Relaxed structures from a DFT study of these cases:
- a C vacancy near the interface of SiO2 on the polar faces of 4H-SiC
- a C vacancy with 4 N in place of 4 Si beside it near the interface of SiO2 on the polar faces of 4H-SiC

They can include metastable forms and reference structures, such as a clean host or a free molecule. Learned potentials proposed many of the starting structures, and made any amorphous part.

A periodic cell (C90H8N4O63Si116, charge -2, net moment 2 μB), relaxed in r2SCAN:
281
Lattice="11.0972 0 0 -0.4268 11.089 0 -0.8096 0.6209 25.9901" pbc="T T T"
C 4.035 4.667 0.498
C 4.913 1.661 0.641
C 3.143 7.663 0.625
C 7.93 1.075 0.745
C 0.943 5.334 0.726
C 6.13 6.898 0.703
C 8.249 9.064 0.708
C 10.823 0.148 0.768
C 1.855 2.415 0.752
C 9.979 3.085 0.782
C 7.003 3.924 0.78
C 9.155 6.102 0.812
C 0.156 8.328 0.804
C 5.277 9.851 0.786
C 2.292 10.6 0.758
Si 3.598 2.928 1.229
Si 2.726 5.889 1.171
Si 5.709 5.164 1.303
Si 4.85 8.122 1.343
Si 7.005 10.356 1.289
Si 1.432 0.699 1.39
Si 6.568 2.209 1.363
Si 0.572 3.611 1.385
Si 8.706 4.352 1.397
Si -0.253 6.622 1.437
Si 7.826 7.357 1.362
Si 1.87 8.858 1.35
Si 9.956 9.537 1.392
Si 4.009 11.078 1.373
Si 9.601 1.399 1.506
C 3.586 2.937 3.147
C 2.721 5.887 3.113
C 6.561 2.188 3.243
C 5.696 5.149 3.195
C 7.846 7.356 3.239
C 4.851 8.113 3.22
C 1.88 8.849 3.232
C 7.005 10.348 3.202
C 4.007 11.078 3.247
C 1.438 0.709 3.266
C 9.566 1.421 3.335
C 0.578 3.643 3.253
C 8.702 4.391 3.263
C -0.252 6.612 3.284
C 9.97 9.561 3.268
Si 2.301 4.169 3.806
Si 4.419 6.384 3.833
Si 6.143 0.465 3.885
Si 3.157 1.223 3.87
Si 0.17 1.93 3.939
Si 8.265 2.666 3.911
Si 5.27 3.424 3.85
Si 10.41 4.884 3.896
Si 7.407 5.63 3.866
Si 1.467 7.117 3.855
Si 9.552 7.843 3.903
Si 6.563 8.609 3.861
Si 3.583 9.35 3.886
Si 0.592 10.066 3.896
Si 8.694 10.788 3.928
C 5.26 3.418 5.74
C 2.293 4.179 5.689
C 7.409 5.628 5.747
C 4.425 6.39 5.728
C 1.464 7.13 5.74
C 6.15 0.452 5.769
C 3.159 1.229 5.768
C 0.15 1.931 5.808
C 8.257 2.663 5.782
C 10.402 4.896 5.762
C 9.556 7.848 5.778
C 6.565 8.602 5.753
C 3.593 9.357 5.773
C 0.599 10.072 5.781
C 8.691 10.786 5.804
Si 1.455 0.716 6.412
Si 6.538 2.176 6.405
Si 3.553 2.959 6.378
Si 0.596 3.673 6.373
Si 8.693 4.387 6.387
Si 5.694 5.143 6.363
Si 2.725 5.89 6.368
Si -0.242 6.623 6.381
Si 7.836 7.358 6.387
Si 4.866 8.114 6.412
Si 1.899 8.852 6.41
Si 9.989 9.571 6.429
Si 4.025 11.087 6.435
Si 9.519 1.42 6.46
Si 6.989 10.308 6.46
N 3.421 3.08 8.118
C 0.595 3.671 8.233
C 8.687 4.354 8.249
C 5.674 5.109 8.232
C 2.726 5.889 8.246
C -0.226 6.632 8.246
C 1.49 0.741 8.285
C 9.496 1.392 8.328
C 6.454 2.112 8.268
C 7.842 7.338 8.253
C 4.883 8.1 8.3
C 1.945 8.879 8.289
C 10.017 9.571 8.304
C 7.006 10.257 8.349
C 4.13 11.154 8.332
Si 1.929 2.487 8.841
Si 6.93 3.845 8.849
Si 3.966 4.592 8.832
Si 9.146 6.129 8.835
Si -0.256 0.235 8.929
Si 10.004 3.1 8.851
Si 1.029 5.382 8.891
Si 6.131 6.832 8.912
Si 3.193 7.592 8.914
Si 0.227 8.36 8.934
Si 8.296 9.058 8.932
Si 2.38 10.636 8.935
C 5.541 1.083 8.979
Si 5.288 9.86 9.032
Si 7.605 0.903 9.111
N 7.071 4.058 10.554
C 2.098 2.539 10.745
C 10.086 3.122 10.7
C 3.943 4.405 10.734
C 9.191 6.144 10.677
N 2.162 10.539 10.675
C 1.056 5.365 10.792
C 6.137 6.764 10.805
C 3.213 7.521 10.797
C 0.272 8.343 10.808
C 8.29 9.057 10.819
C -0.619 11.335 10.812
C 5.239 9.807 10.995
C 7.873 1.022 11.077
N 3.507 2.993 11.051
Si 8.733 4.371 11.063
Si 5.768 4.942 11.339
Si 1.586 0.73 11.36
Si 0.663 3.645 11.425
Si 2.772 5.785 11.423
Si -0.215 6.608 11.38
Si 7.874 7.279 11.396
Si 10.057 9.563 11.395
Si 9.648 1.477 11.498
Si 4.873 7.996 11.513
Si 2.1 8.9 11.452
Si 6.991 10.294 11.524
C 4.103 10.075 11.932
C 6.805 1.391 12.036
C 8.78 4.303 12.784
C 1.567 0.616 13.213
C 5.864 4.931 13.216
C 4.103 10.796 13.238
C 6.808 2.095 13.299
C 2.829 5.764 13.33
C -0.237 6.507 13.277
C 7.933 7.209 13.293
C 1.902 8.74 13.308
C 10.045 9.526 13.259
C 0.635 3.581 13.368
C 7.083 10.171 13.383
C 9.68 1.421 13.472
C 4.96 7.923 13.454
Si 6.196 0.34 13.807
C 3.646 2.813 13.814
Si 10.265 4.766 13.793
Si 7.677 5.37 13.772
Si 9.636 7.772 13.833
Si 3.263 1.047 13.909
Si 8.475 2.868 13.889
Si 5.387 3.256 13.941
Si 4.598 6.156 13.888
Si 1.473 7.001 13.872
Si 0.65 9.986 13.857
Si 8.777 10.737 13.947
Si 0.338 1.831 13.968
Si 6.698 8.435 13.999
Si 3.578 9.087 14.042
Si 2.34 4.075 14.054
C 8.828 4.405 15.112
H 1.345 7.073 15.325
O 6.032 0.397 15.466
O 3.094 0.639 15.528
O 4.826 5.993 15.52
O 9.591 7.903 15.47
O 0.618 10.127 15.512
O 0.617 1.617 15.632
O 5.819 3.526 15.559
O 1.902 4.487 15.642
O 7.04 8.483 15.641
O 8.773 10.48 15.587
O 3.36 8.814 15.674
Si 8.543 8.96 16.126
Si 1.631 0.41 16.172
H 8.833 4.452 16.198
Si 5.265 4.742 16.459
Si 6.217 0.691 17.024
H 10.478 1.697 17.068
Si 2.453 5.007 17.058
Si 3.119 8.129 17.123
O 7.482 1.68 17.248
O 2.543 6.619 17.151
O 3.918 4.335 17.281
O 6.272 5.211 17.642
O 4.912 1.429 17.681
O 8.839 8.915 17.698
O 4.572 8.098 17.822
O 6.054 10.355 17.785
O 1.301 11.406 17.79
O 10.057 1.494 17.916
O 2.102 8.976 18.075
Si 8.621 2.08 18.315
O 1.58 4.487 18.331
O 8.709 3.705 18.472
Si 5.624 9.02 18.598
O 8.978 6.413 18.661
Si 8.448 7.929 18.906
Si 1.526 10.237 18.908
O 6.84 8.036 19.009
Si 4.596 2.15 19.097
Si 5.892 4.978 19.224
O 3.035 2.514 19.322
O 5.513 3.421 19.411
Si 8.707 5.007 19.434
O 0.106 9.986 19.641
O 8.182 1.393 19.723
Si 1.926 3.627 19.66
H 4.831 5.86 19.704
O 4.953 9.5 19.982
O 7.241 5.185 20.104
O 2.566 10.577 20.132
O 5.036 1.083 20.224
O 0.563 2.926 20.199
O 9.116 8.499 20.255
O 9.81 4.79 20.593
Si 4.114 10.7 20.633
Si -0.978 9.645 20.786
O 2.442 4.596 20.894
Si 8.668 1.112 21.23
Si -0.505 3.539 21.264
O 9.236 10.916 21.268
O 9.537 2.406 21.699
O 1.043 6.66 21.752
O -0.204 9.012 22.066
O 7.347 0.908 22.173
Si 1.64 5.205 22.17
O 4.529 10.643 22.203
O 0.392 4.179 22.479
Si 0.201 7.62 22.752
Si 5.612 11.526 23.042
O 9.956 6.803 23.195
O 2.507 5.474 23.512
O 5.189 1.578 23.782
O 1.151 7.906 24.037
O 8.796 4.49 24.099
O 4.149 3.728 24.239
O 9.718 2.066 24.321
O 5.047 6.038 24.303
O 3.918 8.236 24.272
O 6.653 8.285 24.287
O 2.334 10.145 24.326
O 8.691 10.408 24.341
O 6.148 10.693 24.306
O -0.026 11.301 24.332
O 2.613 1.618 24.362
Si 9.562 5.903 24.475
Si 3.666 5.194 24.615
Si 4.078 2.224 24.745
Si 5.294 7.554 24.831
Si 2.419 8.595 24.772
Si 7.296 9.708 24.85
Si 1.474 11.363 24.909
Si 9.605 11.667 24.899
Si 8.755 3.156 25.054
O 7.397 2.183 25.329
O -0.122 5.692 25.284
O 8.523 6.798 25.349
H 0.957 3.042 25.648
H 6.222 4.527 25.677
H -0.676 8.909 25.699
H 4.439 10.486 25.684

A periodic cell (C90H8N4O63Si116, charge +1, net moment 1 μB), relaxed in r2SCAN:
281
Lattice="11.0972 0 0 -0.4268 11.089 0 -0.8096 0.6209 25.9901" pbc="T T T"
C 4.042 4.658 0.516
C 3.15 7.65 0.645
C 4.917 1.654 0.656
C 0.953 5.326 0.748
C 6.138 6.89 0.721
C 8.256 9.054 0.723
C 10.829 0.137 0.785
C 7.94 1.069 0.753
C 1.863 2.405 0.775
C 9.991 3.077 0.808
C 7.011 3.917 0.801
C 9.165 6.094 0.832
C 0.163 8.315 0.826
C 5.283 9.841 0.801
C 2.297 10.587 0.777
Si 3.607 2.92 1.232
Si 2.735 5.877 1.181
Si 5.715 5.157 1.307
Si 4.856 8.111 1.348
Si 7.012 10.348 1.283
Si 1.435 0.685 1.394
Si 6.574 2.2 1.361
Si 0.584 3.603 1.399
Si 8.717 4.344 1.406
Si 7.833 7.348 1.368
Si 1.876 8.844 1.358
Si 9.961 9.525 1.396
Si 4.013 11.068 1.373
Si 9.611 1.39 1.511
Si -0.245 6.61 1.454
C 3.596 2.921 3.174
C 5.702 5.141 3.217
C 2.73 5.867 3.151
C 4.854 8.102 3.239
C 7.007 10.339 3.213
C 1.439 0.693 3.283
C 6.566 2.176 3.255
C 0.596 3.63 3.288
C 8.711 4.381 3.287
C -0.243 6.595 3.313
C 7.851 7.345 3.257
C 1.882 8.831 3.256
C 9.974 9.546 3.284
C 4.01 11.063 3.261
C 9.572 1.411 3.353
Si 5.284 3.415 3.843
Si 2.319 4.148 3.829
Si 4.425 6.375 3.844
Si 6.145 0.454 3.878
Si 3.155 1.202 3.859
Si 0.175 1.916 3.943
Si 8.268 2.655 3.907
Si 10.422 4.867 3.91
Si 7.412 5.62 3.872
Si 1.475 7.096 3.871
Si 9.557 7.828 3.907
Si 6.567 8.6 3.858
Si 3.583 9.336 3.883
Si 0.593 10.05 3.9
Si 8.696 10.774 3.921
C 6.137 0.446 5.783
C 3.146 1.199 5.779
C 0.152 1.914 5.83
C 8.253 2.652 5.797
C 5.28 3.412 5.759
C 2.324 4.14 5.766
C 10.421 4.865 5.796
C 7.411 5.618 5.771
C 4.429 6.387 5.761
C 1.474 7.095 5.776
C 9.559 7.827 5.792
C 6.564 8.598 5.766
C 3.582 9.344 5.789
C 0.595 10.054 5.803
C 8.687 10.774 5.809
Si 3.597 2.902 6.336
Si 1.439 0.695 6.425
Si 9.517 1.41 6.427
Si 6.54 2.164 6.394
Si 0.614 3.64 6.402
Si 8.699 4.378 6.387
Si 5.693 5.148 6.375
Si 2.746 5.866 6.403
Si -0.24 6.599 6.388
Si 7.837 7.353 6.384
Si 4.863 8.123 6.411
Si 1.887 8.826 6.41
Si 9.98 9.553 6.421
Si 6.981 10.306 6.442
Si 4.006 11.067 6.411
N 3.709 2.782 8.247
C 1.445 0.717 8.329
C 9.459 1.411 8.313
C 6.321 2.139 8.32
C 0.676 3.623 8.285
C 8.694 4.346 8.259
C 5.664 5.136 8.268
C 2.759 5.808 8.307
C -0.231 6.596 8.261
C 7.828 7.35 8.259
C 4.857 8.171 8.322
C 1.914 8.837 8.3
C 9.985 9.56 8.304
C 6.969 10.318 8.348
C 4.015 11.278 8.353
C 4.848 1.684 8.516
Si 9.133 6.126 8.846
Si 10.016 3.099 8.87
Si 6.924 3.891 8.86
Si 1.033 5.359 8.929
Si 6.121 6.888 8.92
Si 3.188 7.588 8.94
Si 0.183 8.326 8.922
Si 8.268 9.064 8.939
Si 10.36 11.297 8.941
Si 7.706 0.953 9.037
Si 1.961 2.404 8.966
Si 4.021 4.546 8.956
Si 5.264 9.939 9.042
Si 2.298 10.588 8.969
N 7.026 4.094 10.561
C 10.017 3.084 10.714
C 9.159 6.114 10.687
N 2.082 10.472 10.701
C 1.036 5.344 10.823
C 6.105 6.846 10.803
C 3.19 7.597 10.826
C 0.192 8.285 10.803
C 8.328 8.994 10.825
C -0.718 11.316 10.818
C 2.07 2.5 10.886
C 3.937 4.42 10.88
C 7.705 0.891 10.996
C 5.323 9.93 10.992
Si 8.691 4.361 11.066
Si 5.76 5.026 11.346
Si 1.5 0.673 11.37
Si -0.269 6.558 11.411
Si 7.868 7.259 11.42
Si 1.886 8.835 11.383
Si 10.033 9.536 11.423
Si 9.498 1.434 11.506
N 3.382 3.084 11.546
Si 0.592 3.622 11.454
Si 2.748 5.839 11.453
Si 4.881 8.123 11.515
Si 7.105 10.18 11.549
C 6.438 1.13 11.917
C 5.019 11.172 11.92
C 8.698 4.273 12.782
C 3.521 2.936 13.124
C 1.511 0.634 13.191
C 5.828 4.994 13.187
C 1.924 8.799 13.244
C 6.584 1.964 13.257
C 2.789 5.844 13.337
C -0.278 6.49 13.309
C 7.913 7.197 13.318
C 10.061 9.515 13.289
C 4.193 10.982 13.267
C 0.551 3.596 13.379
C 4.957 7.999 13.431
C 7.112 10.164 13.434
C 9.602 1.401 13.457
Si 3.237 1.125 13.732
Si 5.317 3.288 13.719
Si 8.318 2.786 13.801
Si 10.161 4.729 13.824
Si 7.617 5.36 13.784
Si 4.572 6.225 13.885
Si 1.441 7.068 13.875
Si 9.616 7.766 13.875
Si 0.67 10.02 13.862
Si 0.265 1.842 13.965
Si 2.231 4.181 13.985
Si 6.707 8.444 14.041
Si 3.616 9.199 13.972
Si 8.791 10.714 13.992
Si 5.822 11.399 14.096
C 8.652 4.298 15.107
H 1.302 7.195 15.322
O 3.076 1.055 15.39
O 5.376 3.42 15.376
O 4.865 6.016 15.492
O 9.578 7.901 15.504
O 0.785 10.219 15.492
O 0.541 1.648 15.611
O 1.992 4.462 15.608
O 3.377 8.966 15.601
O 8.813 10.475 15.622
O 7.037 8.492 15.672
O 5.677 11.402 15.691
Si 1.69 0.558 16.136
H 8.628 4.316 16.193
Si 8.54 8.963 16.18
Si 5.194 4.689 16.386
Si 2.45 5.091 17.049
O 2.579 6.707 17.02
H 10.454 1.667 17.095
Si 3.147 8.237 17.063
Si 6.26 0.722 17.233
O 7.463 1.795 17.336
O 3.896 4.414 17.308
O 6.33 4.984 17.494
O 4.609 8.221 17.737
O 8.821 8.933 17.739
O 1.395 11.49 17.737
O 4.892 1.427 17.762
O 10.039 1.436 17.936
O 2.112 9.047 18.014
O 6.16 10.419 18.002
O 1.562 4.588 18.306
Si 8.662 2.127 18.377
O 8.847 3.745 18.481
O 9.01 6.454 18.687
Si 5.631 9.037 18.675
Si 1.531 10.298 18.876
Si 8.444 7.951 18.96
Si 5.907 4.946 19.107
O 6.829 8.02 19.053
Si 4.538 2.168 19.17
O 2.977 2.563 19.304
Si 8.74 5.042 19.45
H 4.88 5.928 19.441
O 5.453 3.443 19.453
Si 1.892 3.705 19.646
O 0.096 10.043 19.579
O 8.19 1.469 19.779
O 7.23 5.18 20.007
O 4.874 9.466 20.024
O 2.541 10.606 20.127
O 0.514 3.027 20.168
O 4.98 1.103 20.294
O 9.117 8.553 20.284
O 9.764 4.851 20.679
Si 4.079 10.701 20.677
Si -0.95 9.698 20.776
O 2.439 4.653 20.874
Si 8.689 1.15 21.278
Si -0.516 3.595 21.3
O 9.276 10.969 21.276
O 9.555 2.443 21.752
O 1.051 6.695 21.758
O -0.16 9.052 22.04
O 7.363 0.906 22.206
Si 1.654 5.245 22.172
O 4.528 10.637 22.236
O 0.418 4.211 22.497
Si 0.209 7.658 22.749
Si 5.621 11.523 23.063
O 9.968 6.84 23.218
O 2.531 5.509 23.511
O 5.201 1.575 23.81
O 8.82 4.5 24.124
O 1.146 7.93 24.051
O 9.742 2.065 24.347
O 4.135 3.723 24.253
O 5.071 6.02 24.333
O 3.926 8.216 24.292
O 6.667 8.273 24.304
O 6.152 10.686 24.332
O 2.61 1.615 24.385
O 2.369 10.145 24.357
O 8.7 10.4 24.357
O -0.018 11.276 24.353
Si 9.584 5.919 24.483
Si 3.675 5.195 24.614
Si 4.077 2.218 24.75
Si 5.308 7.543 24.839
Si 2.428 8.588 24.779
Si 7.304 9.698 24.855
Si 1.483 11.352 24.919
Si 9.614 11.657 24.906
Si 8.775 3.159 25.064
O 7.415 2.182 25.347
O -0.106 5.69 25.308
O 8.546 6.805 25.376
H 0.965 3.036 25.67
H 6.232 4.526 25.696
H -0.668 8.888 25.72
H 4.442 10.472 25.698

A periodic cell (C90H8N4O63Si116, charge +1, net moment 1 μB), relaxed in r2SCAN:
281
Lattice="11.0972 0 0 -0.4268 11.089 0 -0.8096 0.6209 25.9901" pbc="T T T"
C 4.038 4.662 0.52
C 3.147 7.656 0.647
C 4.914 1.659 0.661
C 6.135 6.894 0.724
C 8.256 9.057 0.723
C 10.826 0.143 0.786
C 7.936 1.074 0.757
C 1.861 2.413 0.78
C 9.988 3.082 0.809
C 7.008 3.922 0.803
C 0.95 5.332 0.751
C 9.163 6.099 0.836
C 0.161 8.321 0.829
C 5.28 9.846 0.804
C 2.293 10.593 0.778
Si 3.604 2.926 1.245
Si 2.732 5.883 1.188
Si 5.712 5.161 1.313
Si 7.011 10.351 1.282
Si 1.433 0.693 1.399
Si 6.57 2.207 1.368
Si 0.581 3.609 1.405
Si 8.713 4.349 1.411
Si 7.83 7.352 1.372
Si 4.854 8.116 1.352
Si 1.874 8.851 1.363
Si 9.96 9.531 1.399
Si 4.009 11.075 1.38
Si 9.608 1.395 1.514
Si -0.247 6.616 1.458
C 3.592 2.93 3.182
C 5.698 5.144 3.221
C 2.725 5.875 3.151
C 4.854 8.106 3.242
C 7.011 10.339 3.206
C 1.439 0.702 3.285
C 6.563 2.184 3.26
C 0.59 3.639 3.289
C 8.707 4.388 3.29
C -0.246 6.603 3.316
C 7.849 7.349 3.262
C 1.882 8.84 3.258
C 9.974 9.553 3.288
C 4.008 11.072 3.264
C 9.57 1.416 3.356
Si 2.315 4.155 3.849
Si 4.421 6.377 3.847
Si 6.151 0.454 3.868
Si 3.154 1.216 3.876
Si 0.176 1.927 3.945
Si 8.267 2.661 3.911
Si 5.274 3.42 3.863
Si 10.418 4.875 3.914
Si 7.407 5.624 3.877
Si 1.473 7.105 3.873
Si 9.556 7.835 3.91
Si 6.567 8.605 3.859
Si 3.585 9.344 3.888
Si 0.594 10.061 3.902
Si 8.695 10.779 3.923
C 6.163 0.433 5.755
C 3.14 1.212 5.789
C 0.155 1.928 5.832
C 8.252 2.654 5.798
C 5.273 3.421 5.776
C 2.326 4.143 5.763
C 10.411 4.88 5.801
C 7.406 5.623 5.78
C 4.425 6.387 5.762
C 1.47 7.112 5.778
C 9.555 7.839 5.799
C 6.566 8.599 5.774
C 3.593 9.357 5.788
C 0.596 10.067 5.807
C 8.69 10.78 5.82
Si 1.45 0.712 6.42
Si 9.526 1.422 6.418
Si 6.516 2.159 6.383
Si 0.616 3.661 6.402
Si 8.691 4.38 6.387
Si 5.686 5.143 6.38
Si 2.734 5.868 6.401
Si -0.242 6.613 6.39
Si 7.836 7.354 6.387
Si 4.859 8.117 6.399
Si 1.898 8.844 6.405
Si 9.987 9.561 6.423
Si 6.983 10.306 6.438
Si 4.022 11.113 6.404
Si 3.611 2.893 6.455
C 5.111 1.419 8.073
N 3.426 3.065 8.239
C 1.479 0.757 8.326
C 9.507 1.412 8.314
C 6.431 2.048 8.327
C 0.601 3.662 8.293
C 8.665 4.348 8.271
C 5.642 5.107 8.281
C 2.727 5.879 8.31
C -0.243 6.624 8.271
C 7.825 7.351 8.272
C 4.864 8.12 8.312
C 1.926 8.875 8.302
C 9.997 9.574 8.315
C 6.98 10.303 8.391
C 4.12 11.17 8.364
Si 6.907 3.858 8.847
Si 9.126 6.134 8.847
Si -0.26 0.223 8.928
Si 1.931 2.492 8.944
Si 10 3.124 8.865
Si 3.945 4.58 8.939
Si 1.016 5.386 8.921
Si 6.118 6.849 8.921
Si 3.172 7.598 8.927
Si 0.2 8.351 8.93
Si 8.282 9.065 8.94
Si 2.335 10.62 8.931
Si 7.797 0.945 9.02
Si 5.276 9.823 9.044
N 7.03 4.052 10.573
C 10.032 3.11 10.722
C 9.155 6.143 10.699
N 2.127 10.519 10.681
C 1.031 5.365 10.827
C 6.112 6.812 10.815
C 3.184 7.566 10.815
C 0.225 8.33 10.817
C 8.292 9.063 10.838
C -0.66 11.326 10.813
C 2.061 2.521 10.89
C 3.936 4.433 10.889
C 7.824 1.022 11.021
C 5.287 9.858 11.012
Si 8.698 4.378 11.082
Si 5.755 5.015 11.342
Si 1.531 0.705 11.355
Si -0.256 6.597 11.404
Si 7.85 7.286 11.421
Si 1.982 8.875 11.423
Si 10.044 9.56 11.42
Si 9.642 1.461 11.526
N 3.393 3.077 11.54
Si 0.606 3.649 11.455
Si 2.743 5.834 11.455
Si 4.835 8.047 11.542
Si 7.042 10.262 11.546
C 6.921 1.732 11.838
C 4.211 10.13 11.965
C 8.715 4.299 12.807
C 3.546 2.904 13.112
C 1.511 0.627 13.188
C 6.692 2.073 13.191
C 5.844 5.004 13.198
C -0.282 6.518 13.306
C 7.906 7.232 13.317
C 1.889 8.776 13.286
C 10.038 9.542 13.288
C 4.132 10.84 13.264
C 0.563 3.611 13.387
C 2.788 5.834 13.35
C 7.072 10.222 13.398
C 9.637 1.43 13.476
C 4.944 7.964 13.475
Si 3.22 1.08 13.735
Si 5.322 3.321 13.716
Si 10.194 4.778 13.825
Si 7.635 5.394 13.798
Si 8.424 2.857 13.907
Si 4.569 6.203 13.912
Si 1.426 7.051 13.896
Si 9.609 7.793 13.869
Si 0.651 10.015 13.873
Si 6.208 0.334 13.961
Si 0.299 1.857 13.985
Si 2.245 4.168 13.991
Si 6.682 8.458 14.033
Si 8.781 10.75 13.982
Si 3.556 9.112 14.056
C 8.727 4.385 15.145
H 1.289 7.135 15.347
O 3.097 1.024 15.39
O 5.395 3.394 15.369
O 4.837 5.972 15.517
O 9.571 7.929 15.496
O 0.769 10.222 15.502
O 6.056 0.468 15.551
O 0.583 1.659 15.627
O 2.007 4.413 15.615
O 8.779 10.505 15.606
O 7.029 8.536 15.655
O 3.331 8.861 15.672
Si 1.708 0.544 16.151
H 8.725 4.423 16.23
Si 8.535 8.991 16.172
Si 5.188 4.649 16.402
Si 6.231 0.736 17.139
H 10.475 1.694 17.108
Si 2.442 5.015 17.073
O 2.539 6.629 17.083
Si 3.101 8.154 17.135
O 7.474 1.754 17.296
O 3.896 4.348 17.323
O 6.328 4.96 17.497
O 4.896 1.453 17.727
O 8.839 8.955 17.726
O 1.43 11.459 17.746
O 4.565 8.141 17.801
O 6.073 10.375 17.822
O 10.041 1.43 17.929
O 2.063 8.986 18.059
O 1.542 4.494 18.309
Si 8.652 2.106 18.362
O 8.824 3.727 18.462
Si 5.625 9.026 18.625
O 9.015 6.449 18.658
Si 8.46 7.952 18.935
Si 1.534 10.273 18.9
O 6.844 8.029 18.987
Si 5.918 4.935 19.116
Si 4.555 2.159 19.16
O 2.993 2.529 19.33
Si 8.751 5.035 19.427
H 4.888 5.913 19.446
O 5.47 3.431 19.46
O 0.095 10.065 19.603
Si 1.889 3.652 19.672
O 8.177 1.439 19.758
O 7.247 5.185 19.999
O 4.952 9.498 20
O 2.572 10.57 20.125
O 0.52 2.965 20.199
O 5.011 1.084 20.262
O 9.12 8.548 20.266
O 9.795 4.835 20.634
Si 4.109 10.692 20.668
Si -0.96 9.695 20.785
O 2.422 4.632 20.877
Si 8.668 1.142 21.27
Si -0.521 3.575 21.3
O 9.255 10.961 21.277
O 9.519 2.446 21.735
O 1.046 6.686 21.76
O -0.171 9.042 22.042
O 7.344 0.907 22.196
Si 1.643 5.234 22.179
O 4.532 10.63 22.229
O 0.401 4.203 22.497
Si 0.207 7.651 22.756
Si 5.614 11.52 23.07
O 9.964 6.835 23.218
O 2.522 5.493 23.514
O 5.186 1.569 23.808
O 1.149 7.929 24.049
O 8.816 4.503 24.124
O 9.731 2.067 24.343
O 4.143 3.726 24.256
O 5.06 6.028 24.33
O 3.925 8.227 24.294
O 6.663 8.276 24.303
O 6.153 10.688 24.334
O 2.604 1.623 24.388
O 2.36 10.151 24.355
O 8.697 10.403 24.355
O -0.022 11.284 24.352
Si 9.578 5.92 24.49
Si 3.67 5.195 24.621
Si 4.072 2.223 24.758
Si 5.303 7.548 24.843
Si 2.426 8.595 24.784
Si 7.304 9.698 24.858
Si 1.478 11.359 24.923
Si 9.61 11.662 24.909
Si 8.769 3.163 25.067
O 7.408 2.188 25.348
O -0.109 5.698 25.31
O 8.54 6.808 25.378
H 0.965 3.045 25.675
H 6.229 4.531 25.698
H -0.67 8.895 25.723
H 4.435 10.478 25.701
